Relaxed surfaces of Y5Si4 (P21/c)

Miller indices refer to the conventional cell with roughly a = 14.7 Å, b = 7.7 Å, c = 7.5 Å, beta = 94.3°. A slab's termination, or an adsorbate's site, needn't be the most stable one. Unless it was free, the lattice is the bulk crystal's, which may come from another functional.

A (201) slab (48 Si and 60 Y atoms, net moment 17.7 μB), relaxed in r2SCAN:
108
Lattice="7.6781 0 0 0 21.8248 0 0 0 29.998" pbc="T T F"
Si 2.888 2.514 7.729
Y 2.555 21.412 7.761
Y 1.323 5.071 7.958
Y 7.633 1.928 8.175
Si 3.392 6.88 8.196
Y 1.57 9.312 8.491
Y 6.291 20.317 8.511
Si 3.765 18.991 8.646
Si 1.064 12.523 8.669
Si 4.759 1.298 8.83
Y 5.03 4.495 8.891
Si 7.312 16.887 8.909
Y 3.817 12.037 8.961
Y 2.176 15.266 9.144
Y 5.191 8.75 9.254
Si 7.545 7.19 9.386
Y 6.424 14.225 9.437
Si 6.875 11.332 9.665
Si 0.8 21.632 10.13
Y 1.431 18.689 10.254
Si 0.169 3.933 10.431
Y 2.502 2.31 10.563
Y 5.179 17.641 10.831
Y 2.462 6.665 10.927
Y 3.861 20.996 10.869
Si 2.942 9.877 11.038
Si 0.165 16.102 11.149
Si 4.062 14.112 11.213
Y 6.282 1.678 11.442
Si 6.726 20.344 11.407
Y 0.041 9.177 11.543
Y 1.459 12.501 11.612
Si 4.079 4.4 11.835
Y 6.406 6.042 11.803
Y 5.234 11.482 12.067
Si 4.67 8.566 12.218
Si 3.017 18.855 12.743
Y 2.467 15.949 12.841
Si 3.585 1.152 13.092
Y 1.251 21.353 13.119
Y 1.366 3.914 13.425
Y 6.266 14.93 13.388
Y 7.644 18.216 13.39
Si 0.947 7.072 13.571
Si 3.68 13.389 13.597
Si 7.489 11.251 13.843
Si 4.802 17.544 13.93
Y 5.205 20.705 14.042
Y 3.797 6.394 14.065
Y 2.428 9.704 14.114
Si 7.438 1.658 14.363
Y 5.102 3.262 14.355
Si 6.858 5.761 14.745
Y 6.289 8.671 14.653
Y 1.389 13.153 15.345
Si 0.82 16.064 15.253
Y 2.576 18.563 15.643
Si 0.24 20.167 15.635
Y 5.25 12.12 15.884
Y 3.881 15.431 15.933
Y 2.473 1.12 15.956
Si 2.876 4.281 16.068
Si 0.189 10.574 16.155
Si 3.998 8.436 16.401
Si 6.731 14.752 16.427
Y 0.034 3.609 16.608
Y 1.412 6.895 16.61
Y 6.312 17.911 16.573
Y 6.427 0.472 16.879
Si 4.093 20.673 16.906
Y 5.211 5.876 17.157
Si 4.661 2.969 17.255
Si 3.008 13.259 17.78
Y 2.445 10.343 17.931
Y 1.272 15.783 18.195
Si 3.599 17.424 18.163
Y 6.219 9.324 18.386
Y 7.637 12.647 18.455
Si 0.952 1.481 18.591
Y 1.396 20.147 18.556
Si 7.513 5.723 18.849
Si 3.616 7.713 18.785
Si 4.736 11.947 18.96
Y 3.817 0.829 19.129
Y 5.216 15.159 19.071
Y 2.5 4.184 19.167
Y 5.176 19.515 19.435
Si 7.509 17.892 19.567
Y 6.247 3.136 19.744
Si 6.878 0.193 19.868
Si 0.803 10.493 20.333
Y 1.254 7.599 20.561
Si 0.133 14.635 20.612
Y 2.487 13.075 20.744
Y 5.502 6.559 20.854
Y 3.861 9.788 21.037
Si 0.366 4.938 21.089
Y 2.648 17.33 21.107
Si 2.919 20.527 21.168
Si 6.614 9.302 21.329
Si 3.913 2.833 21.352
Y 1.387 1.508 21.487
Y 6.108 12.513 21.507
Si 4.286 14.944 21.802
Y 0.046 19.897 21.823
Y 6.356 16.754 22.04
Y 5.124 0.413 22.237
Si 4.79 19.311 22.269

A (102) slab (48 Si and 60 Y atoms, net moment 10.3 μB), relaxed in r2SCAN with the first 40 atoms held:
108
Lattice="7.6781 0 0 0 30.8534 0 0 0 25.4511" pbc="T T F"
Y 3.811 5.117 10.559
Y 0.028 20.544 10.559
Y 1.375 2.67 11.224
Y 2.464 18.097 11.224
Y 7.65 12.698 11.318
Y 3.867 28.125 11.318
Si 6.842 4.895 11.487
Si 4.675 20.322 11.487
Si 4.043 8.058 11.556
Si 7.474 23.485 11.556
Y 2.47 10.453 11.92
Y 1.369 25.879 11.92
Si 4.825 12.342 12.107
Si 6.693 27.769 12.107
Si 3.597 0.063 12.297
Si 0.242 15.49 12.297
Y 5.092 2.543 12.353
Y 6.425 17.969 12.353
Y 1.414 6.806 12.536
Y 2.425 22.233 12.536
Y 6.264 9.815 12.915
Y 5.253 25.241 12.915
Y 2.586 14.078 13.098
Y 1.253 29.505 13.098
Si 7.436 1.131 13.154
Si 4.081 16.557 13.154
Si 2.854 4.279 13.344
Si 0.985 19.706 13.344
Y 5.208 6.168 13.532
Y 6.309 21.595 13.532
Si 3.635 8.563 13.895
Si 0.204 23.989 13.895
Si 0.836 11.726 13.964
Si 3.003 27.152 13.964
Y 0.028 3.923 14.133
Y 3.811 19.349 14.133
Y 6.303 13.951 14.227
Y 5.214 29.378 14.227
Y 3.867 11.504 14.893
Y 7.65 26.931 14.893
Y 4.06 14.088 7.709
Y 7.457 29.515 7.709
Si 4.244 5.834 7.932
Si 7.273 21.261 7.932
Y 2.323 3.584 7.955
Y 1.516 19.01 7.955
Si 7.451 9.261 8.123
Si 4.066 24.688 8.123
Y 1.316 11.607 8.34
Y 2.523 27.034 8.34
Si 0.391 1.366 8.572
Si 3.448 16.793 8.572
Y 6.276 3.642 8.723
Si 6.649 13.409 8.688
Y 5.241 19.068 8.723
Si 4.868 28.836 8.688
Y 2.231 7.857 9.002
Y 1.608 23.283 9.002
Y 5.271 10.924 9.405
Y 1.156 15.24 9.427
Y 6.246 26.35 9.405
Y 2.683 30.666 9.427
Si 4.051 2.296 9.729
Y 6.252 7.249 9.662
Si 7.466 17.723 9.729
Y 5.265 22.675 9.662
Si 0.893 5.335 9.843
Si 2.946 20.762 9.843
Si 3.028 12.96 10.305
Si 0.811 28.387 10.305
Si 0.182 9.689 10.44
Si 3.657 25.116 10.44
Y 5.208 15.215 10.638
Y 6.309 30.641 10.638
Y 2.47 1.406 14.813
Y 1.369 16.833 14.813
Si 7.497 6.932 15.011
Si 4.021 22.358 15.011
Si 4.65 3.661 15.147
Si 6.867 19.087 15.147
Si 6.785 11.286 15.608
Si 4.732 26.713 15.608
Si 3.627 14.325 15.722
Si 0.212 29.752 15.722
Y 1.426 9.372 15.789
Y 2.413 24.799 15.789
Y 6.522 1.381 16.024
Y 2.407 5.697 16.046
Y 4.995 16.808 16.024
Y 1.432 21.124 16.046
Y 5.447 8.764 16.449
Y 6.07 24.191 16.449
Y 1.402 12.979 16.728
Y 2.437 28.406 16.728
Si 1.029 3.212 16.763
Si 2.81 18.639 16.763
Si 7.287 15.254 16.879
Si 4.23 30.681 16.879
Y 6.362 5.014 17.111
Y 5.155 20.441 17.111
Si 0.227 7.36 17.328
Si 3.612 22.786 17.328
Si 3.434 10.787 17.519
Y 5.355 13.037 17.496
Si 0.405 26.214 17.519
Y 6.162 28.464 17.496
Y 3.618 2.533 17.742
Y 0.221 17.959 17.742

A (210) slab (32 Si and 40 Y atoms, net moment 11.2 μB), relaxed in r2SCAN with the first 36 atoms held:
72
Lattice="7.5367 0 0 1.1203 21.2107 0 0 0 24.6044" pbc="T T F"
Si 6.193 15.174 10.342
Si 0.652 4.716 10.405
Y 7.8 7.824 10.403
Si 7.067 10.878 10.418
Y 5.803 18.147 10.467
Y 6.622 2.099 10.614
Si 1.647 0.618 10.702
Y 4.626 12.655 10.899
Y 3.285 15.927 10.939
Y 5.372 5.283 11.061
Y 4.031 8.556 11.101
Si 7.011 20.593 11.298
Y 2.035 19.112 11.386
Y 2.854 3.064 11.533
Si 1.59 10.332 11.582
Y 0.857 13.387 11.597
Si 8.005 16.495 11.595
Si 2.464 6.037 11.658
Si 6.232 7.389 12.946
Si 5.415 3.047 13.016
Y 4.692 21.178 13.027
Si 4.236 18.064 13.091
Y 6.654 10.371 13.23
Si 3.299 13.953 13.347
Y 5.772 15.601 13.306
Y 7.733 4.803 13.518
Y 7.054 18.748 13.626
Y 1.603 8.022 13.67
Y 7.34 0.756 13.779
Si 5.358 12.816 13.949
Y 2.885 11.168 13.99
Y 2.003 16.399 14.066
Si 4.421 8.705 14.206
Si 2.122 2.512 14.28
Y 3.965 5.591 14.269
Si 2.425 19.38 14.35
Si 6.218 1.86 7.802
Si 6.466 18.483 7.777
Y 6.607 4.763 7.921
Y 4.784 15.87 7.877
Y 5.547 10.109 8.041
Si 4.304 12.727 7.952
Y 1.529 2.381 8.285
Si 3.249 8.411 8.287
Y 7.087 13.199 8.279
Y 8.499 20.374 8.442
Y 8.396 16.544 8.596
Y 2.86 5.614 8.674
Y 2.07 10.912 8.716
Si 5.329 7.266 8.762
Si 4.382 3.107 8.858
Si 3.256 18.191 8.91
Si 2.429 13.867 9.006
Y 5.034 21.118 8.974
Y 7.883 13.472 15.742
Si 6.17 20.69 15.685
Y 4.767 2.453 15.772
Si 0.649 10.305 15.76
Si 7.092 16.423 15.825
Si 1.565 6.18 15.874
Y 6.624 7.628 15.976
Y 4.534 18.068 16.011
Si 5.985 4.903 16.191
Y 3.881 14.125 16.248
Y 2.19 0.251 16.341
Y 5.35 10.954 16.482
Si 6.958 0.634 16.707
Y 0.835 3.496 16.699
Y 2.878 8.579 16.702
Si 2.518 11.56 16.801
Y 8.426 18.896 16.777
Si 1.74 16.016 16.874

A (321) slab (64 Si and 80 Y atoms, net moment 14.9 μB), relaxed in r2SCAN:
144
Lattice="16.9163 0 0 4.229 18.1686 0 0 0 26.7017" pbc="T T F"
Y 9.529 16.914 7.74
Si 2.963 3.312 8.022
Y 12.013 0.439 8.565
Y 8.199 0.313 8.694
Si 19.667 11.928 8.771
Si 5.052 16.067 8.806
Si 17.53 16.103 8.82
Si 8.32 3.123 8.883
Y 9.484 13.615 8.879
Y 2.619 0.507 9.011
Y 3.016 6.197 9.025
Si 5.851 6.941 8.993
Y 12.078 8.948 9.013
Y 4.444 9.54 9.043
Si 9.994 10.849 8.951
Si 11.681 15.497 8.96
Y 14.606 15.728 8.96
Y 14.852 4.44 9.202
Si 7.385 15.583 9.222
Y 5.454 3.631 9.267
Y 16.899 13.046 9.29
Y 5.534 13.136 9.309
Si 10.4 6.656 9.39
Y 8.25 8.591 9.547
Si 5.479 0.793 9.635
Y 17.649 9.208 9.645
Si 14.7 10.184 9.592
Y 19.874 18.041 9.561
Y 12.914 12.686 9.738
Y 10.933 3.71 9.772
Si 12.656 6.222 9.929
Si 17.015 6.255 9.9
Si 7.832 11.417 9.947
Y 1.318 3.546 10.174
Y 19.685 14.76 10.182
Si 13.488 2.101 10.254
Y 8.086 5.398 10.503
Si 10.209 0.023 10.684
Y 9.585 16.559 11.134
Y 14.768 7.628 11.4
Si 3.061 8.704 11.402
Si 13.066 10.192 11.448
Si 15.014 14.037 11.416
Si 10.815 13.922 11.536
Si 1.383 1.071 11.593
Y 2.73 11.583 11.553
Y 5.571 16.323 11.646
Y 8.051 1.997 11.707
Y 16.867 16.459 11.674
Si 3.617 4.584 11.794
Si 16.148 4.876 11.769
Y 5.29 6.981 11.8
Y 10.141 11.027 11.884
Y 7.878 13.764 11.912
Y 15.772 11.174 12.082
Si 17.586 13.555 12.143
Y 13.029 16.089 12.097
Y 13.271 4.441 12.172
Si 4.965 13.402 12.226
Y 4.212 1.561 12.274
Y 15.584 1.877 12.309
Y 10.944 7.104 12.282
Si 19.694 17.061 12.3
Si 5.995 4.123 12.385
Y 1.55 6.523 12.438
Si 8.057 7.982 12.442
Y 6.417 10.619 12.48
Si 10.198 4.14 12.581
Si 17.937 9.354 12.607
Y 11.657 1.475 12.786
Y 12.915 12.797 13.17
Si 10.895 18.035 13.243
Y 1.514 3.343 13.532
Si 7.764 16.274 13.459
Y 19.689 14.666 13.916
Si 13.408 6.787 14.095
Si 4.231 12.001 14.121
Y 8.013 5.522 14.222
Si 6.373 8.158 14.26
Y 12.879 9.617 14.263
Si 8.435 12.018 14.317
Y 3.486 9.037 14.419
Y 15.762 14.263 14.393
Y 10.218 14.58 14.428
Si 15.881 17.248 14.402
Si 9.465 2.739 14.475
Y 18.075 11.699 14.53
Y 1.4 0.051 14.605
Si 13.76 2.585 14.559
Y 15.574 4.967 14.62
Y 6.552 2.377 14.79
Y 4.288 5.113 14.818
Y 9.139 9.159 14.902
Si 15.198 11.265 14.933
Si 10.813 11.557 14.907
Y 6.379 14.144 14.994
Y 18.707 17.85 15.028
Y 11.699 4.558 15.149
Si 13.047 15.069 15.109
Y 13.087 17.986 15.056
Si 3.615 2.219 15.166
Si 16.332 2.103 15.286
Si 18.28 5.948 15.253
Si 11.369 7.437 15.3
Y 16.578 8.512 15.301
Y 9.074 17.75 15.567
Si 4.221 16.118 16.018
Y 6.344 10.742 16.199
Si 17.858 14.039 16.448
Y 11.661 1.38 16.519
Y 13.111 12.594 16.527
Si 6.597 4.723 16.755
Si 14.331 9.885 16.801
Si 18.69 9.919 16.773
Y 3.497 12.43 16.929
Y 1.516 3.455 16.964
Si 16.646 5.957 17.11
Y 13.697 6.933 17.057
Si 8.95 15.347 17.066
Y 15.701 16.268 17.14
Y 6.18 7.55 17.155
Si 4.03 9.484 17.311
Y 8.896 3.004 17.392
Y 14.447 3.095 17.411
Y 8.976 12.51 17.435
Si 7.045 0.557 17.48
Y 16.493 11.701 17.5
Y 16.74 0.413 17.742
Si 2.749 0.644 17.742
Y 9.986 6.6 17.659
Y 2.352 7.192 17.689
Si 8.578 9.2 17.709
Y 11.413 9.944 17.677
Y 11.81 15.634 17.691
Y 4.946 2.526 17.823
Si 4.436 5.292 17.751
Si 6.109 13.018 17.819
Si 13.816 0.038 17.882
Si 9.377 0.074 17.895
Si 11.679 4.212 17.931
Y 6.231 15.828 18.008
Y 19.333 15.702 18.137
Si 11.466 12.829 18.679
Y 9.13 17.395 18.961

A (310) slab (48 Si and 60 Y atoms, net moment 14.2 μB), relaxed in r2SCAN:
108
Lattice="7.5367 0 0 1.1203 27.2884 0 0 0 27.5076" pbc="T T F"
Y 7.555 18.501 7.736
Y 5.82 4.848 7.76
Si 7.177 7.314 8.16
Si 7.175 15.556 8.232
Si 6.291 21.001 8.204
Si 6.131 1.899 8.288
Y 2.003 5.821 8.321
Y 3.937 19.449 8.337
Y 3.305 2.536 8.426
Y 2.482 16.164 8.504
Si 5.36 17.003 9.014
Si 0.457 3.318 9.073
Si 5.883 11.128 9.127
Si 7.994 24.847 9.101
Y 5.895 26.786 9.294
Y 0.714 13.083 9.373
Y 4.813 8.264 9.543
Y 1.151 21.894 9.642
Y 0.756 0.196 9.67
Y 4.898 13.895 9.757
Y 0.84 9.174 10.064
Si 3.567 10.97 10.093
Si 1.648 18.83 10.11
Y 5.175 22.831 10.15
Si 4.227 5.193 10.182
Si 2.593 24.532 10.168
Y 7.105 5.921 10.698
Y 6.335 19.544 10.744
Y 5.697 2.817 10.99
Y 7.598 16.378 10.957
Si 2.481 6.687 11.131
Si 3.437 20.336 11.124
Si 3.246 1.178 11.238
Si 2.581 14.87 11.207
Y 2.022 3.727 11.512
Y 3.813 17.395 11.534
Y 5.883 11.232 11.945
Y 7.737 24.954 11.933
Si 7.057 13.78 12.102
Si 5.277 0.203 12.183
Si 6.272 8.273 12.251
Si 7.269 21.955 12.275
Y 2.142 12.272 12.377
Y 3.92 25.856 12.416
Y 3.376 9.077 12.608
Y 2.656 22.665 12.696
Si 7.08 4.089 13.135
Si 0.576 9.769 13.127
Si 6.394 17.713 13.126
Si 5.487 23.478 13.139
Y 4.655 5.885 13.248
Y 1.227 19.499 13.254
Y 0.21 1.105 13.708
Y 4.768 14.73 13.651
Y 0.91 6.74 13.799
Y 5.009 20.403 13.856
Y 4.002 1.96 14.259
Y 1.014 15.635 14.254
Si 1.577 3.757 14.373
Si 4.291 11.656 14.369
Si 3.383 17.421 14.381
Si 1.665 25.365 14.381
Y 7.121 12.469 14.812
Y 6.402 26.057 14.899
Y 5.858 9.277 15.092
Y 7.635 22.862 15.13
Si 2.509 13.179 15.233
Si 3.38 7.642 15.324
Si 3.505 26.861 15.257
Si 2.721 21.354 15.406
Y 2.04 10.179 15.574
Y 3.895 23.902 15.563
Y 6.635 4.118 15.995
Y 5.964 17.739 15.973
Si 5.411 6.667 16.27
Si 7.196 20.263 16.3
Si 6.176 1.159 16.377
Si 6.34 14.798 16.384
Y 2.96 5.028 16.518
Y 2.18 18.756 16.551
Y 1.552 1.924 16.81
Y 3.443 15.589 16.763
Si 4.43 2.653 17.325
Si 7.184 10.602 17.34
Y 4.603 12.302 17.358
Si 8.13 16.304 17.397
Si 6.21 24.164 17.414
Y 1.401 25.96 17.443
Y 0.364 7.649 17.837
Y 4.879 21.239 17.751
Y 1.09 13.239 17.866
Y 4.965 26.869 17.964
Y 1.526 22.051 18.135
Y 3.883 8.347 18.214
Si 0.663 4.527 18.434
Si 1.783 10.286 18.407
Si 3.894 24.006 18.381
Si 4.417 18.13 18.494
Y 7.295 18.97 19.004
Y 5.352 5.309 19.081
Y 6.654 2.024 19.186
Si 2.526 5.946 19.22
Y 5.84 15.685 19.171
Si 1.48 0.532 19.348
Si 3.487 14.132 19.304
Si 2.603 19.578 19.275
Y 2.837 2.997 19.747
Y 2.222 16.632 19.772

A (221) slab (64 Si and 80 Y atoms, net moment 17.4 μB), relaxed in r2SCAN with the first 53 atoms held:
144
Lattice="16.5618 0 0 2.5399 16.7245 0 0 0 27.5142" pbc="T T F"
Y 2.862 11.191 11.785
Si 2.769 4.477 11.852
Y 13.887 5.397 11.93
Y 5.968 8.026 11.895
Y 17.834 16.715 11.864
Si 16.18 7.183 12.084
Si 13.485 12.124 12.133
Y 14.844 14.861 12.229
Y 6.835 1.029 12.267
Si 15.43 2.906 12.281
Si 11.022 5.483 12.279
Y 14.143 9.261 12.581
Si 5.141 13.101 12.621
Y 10.653 10.874 12.663
Y 12.519 1.965 12.952
Y 9.028 3.578 13.034
Si 4.008 16.463 12.994
Si 12.149 7.355 13.337
Si 7.741 9.933 13.334
Y 16.336 11.81 13.348
Y 10.866 14.702 13.386
Si 9.686 0.715 13.482
Si 6.991 5.655 13.531
Y 17.204 4.812 13.72
Y 9.284 7.441 13.685
Y 3.747 1.647 13.83
Si 3.841 8.362 13.764
Y 7.877 12.848 13.751
Si 6.273 3.295 14.248
Y 17.566 8.765 14.188
Y 18.664 14.203 14.18
Si 8.202 15.859 14.207
Si 16.388 16.414 14.424
Si 14.46 3.85 14.464
Y 3.997 5.506 14.492
Y 5.095 10.943 14.484
Y 16.374 1.337 14.842
Y 14.784 6.861 14.921
Si 2.259 11.347 14.908
Y 13.377 12.268 14.986
Y 5.458 14.896 14.952
Si 15.67 14.054 15.14
Si 10.435 2.27 15.19
Y 11.795 5.006 15.285
Y 6.326 7.899 15.324
Si 14.92 9.776 15.338
Si 10.512 12.353 15.335
Y 13.633 16.131 15.638
Y 7.603 1.02 15.72
Si 2.091 3.246 15.677
Y 12.009 8.835 16.009
Si 17.52 6.608 16.051
Y 8.518 10.448 16.091
Si 7.51 11.289 7.824
Y 7.578 4.787 7.919
Y 4.659 11.989 8.118
Si 9.078 2.395 8.192
Y 2.925 0.341 8.352
Si 9.594 6.929 8.399
Y 8.574 13.87 8.358
Si 0.856 2.548 8.468
Si 1.44 6.858 8.555
Y 6.987 8.596 8.571
Y 1.869 9.716 8.667
Y 6.615 1.046 8.836
Y 3.203 4.368 8.872
Y 17.054 15.183 8.856
Y 9.935 10.644 9.037
Si 5.942 14.338 9.021
Si 0.118 0.358 9.148
Si 13.752 5.363 9.138
Y 15.388 7.883 9.331
Si 18.395 12.616 9.25
Y 14.554 2.477 9.423
Y 11.007 4.348 9.415
Si 14.25 15.141 9.382
Si 5.587 6.183 9.458
Si 4.537 9.701 9.882
Y 12.044 13.463 9.918
Y 15.588 11.848 9.966
Y 16.706 4.912 10.064
Si 12.762 0.359 10.343
Si 8.254 3.121 10.33
Si 12.73 10.578 10.312
Y 9.86 0.541 10.359
Y 11.551 7.726 10.402
Si 10.002 15.473 10.525
Si 4.405 1.515 10.602
Y 3.664 14.656 10.601
Y 8.35 6.073 10.798
Y 6.815 11.553 10.764
Y 2.649 7.334 11.111
Si 9.353 13.129 11.149
Y 1.538 1.928 11.222
Si 8.664 9.024 11.207
Y 5.579 4.089 11.381
Si 16.919 9.509 11.363
Si 17.538 13.672 11.394
Y 7.027 15.389 11.465
Si 4.697 0.05 16.384
Y 13.254 1.902 16.366
Y 7.84 4.864 16.368
Si 11.671 14.219 16.35
Si 9.21 7.596 16.55
Y 16.604 11.714 16.634
Si 6.449 12.52 16.588
Y 8.762 14.293 16.726
Y 4.811 2.977 16.82
Si 3.434 15.285 16.813
Y 3.151 8.691 16.87
Y 15.585 4.339 17.102
Si 5.136 6.015 17.225
Si 5.76 10.217 17.306
Y 3.472 12.421 17.431
Y 17.279 15.454 17.523
Si 13.408 6.648 17.607
Si 13.845 10.759 17.553
Y 1.98 1.159 17.687
Y 15.917 8.416 17.755
Si 15.673 1.545 17.865
Y 10.325 2.537 18.114
Si 12.693 4.269 18.07
Y 2.464 5.045 18.088
Y 11.118 11.995 18.204
Si 7.442 2.597 18.284
Y 14.381 13.609 18.326
Si 9.923 9.181 18.399
Y 5.838 14.672 18.543
Si 14.377 16.655 18.47
Y 10.645 6.236 18.694
Y 7.145 7.86 18.684
Si 18.152 10.531 18.795
Y 11.433 15.642 18.81
Si 17.527 12.896 18.979
Y 5.57 0.552 19.133
Si 8.47 4.546 19.239
Si 4.304 7.121 19.222
Y 7.552 11.683 19.215
Y 12.618 9.042 19.41
Si 3.63 2.677 19.474
Y 13.593 1.955 19.584
Si 8.814 14.37 19.555
Y 5.658 4.569 19.791
Y 4.271 9.945 19.845
